Relaxed crystal structures

Sr3LaTi4N8 (Pmm2), relaxed in r2SCAN:
{"group": "Pmm2", "cell": {"a": 7.415, "b": 4.037, "c": 7.654}, "sites": [["La", "1a", 0, 0, 0.844], ["Sr", "1c", 0.5, 0, 0.8402], ["Sr", "2f", 0.251, 0.5, 0.1672], ["Ti", "1a", 0, 0, 0.4115], ["Ti", "1c", 0.5, 0, 0.423], ["Ti", "2f", 0.2464, 0.5, 0.5833], ["N", "1a", 0, 0, 0.1628], ["N", "1c", 0.5, 0, 0.1828], ["N", "2f", 0.235, 0.5, 0.8285], ["N", "2e", 0.2429, 0, 0.5322], ["N", "1b", 0, 0.5, 0.4556], ["N", "1d", 0.5, 0.5, 0.4882]]}

Sr3LaTi4N8 (Cmm2), relaxed in r2SCAN:
{"group": "Cmm2", "cell": {"a": 7.479, "b": 8.01, "c": 7.648}, "sites": [["La", "2a", 0, 0, 0.845], ["Sr", "2b", 0, 0.5, 0.8461], ["Sr", "4c", 0.25, 0.25, 0.1704], ["Ti", "2a", 0, 0, 0.4171], ["Ti", "2b", 0, 0.5, 0.4211], ["Ti", "4c", 0.25, 0.25, 0.5874], ["N", "2a", 0, 0, 0.1679], ["N", "2b", 0, 0.5, 0.1821], ["N", "4c", 0.25, 0.25, 0.8324], ["N", "4d", 0.2465, 0, 0.5289], ["N", "4e", 0, 0.2496, 0.4811]]}
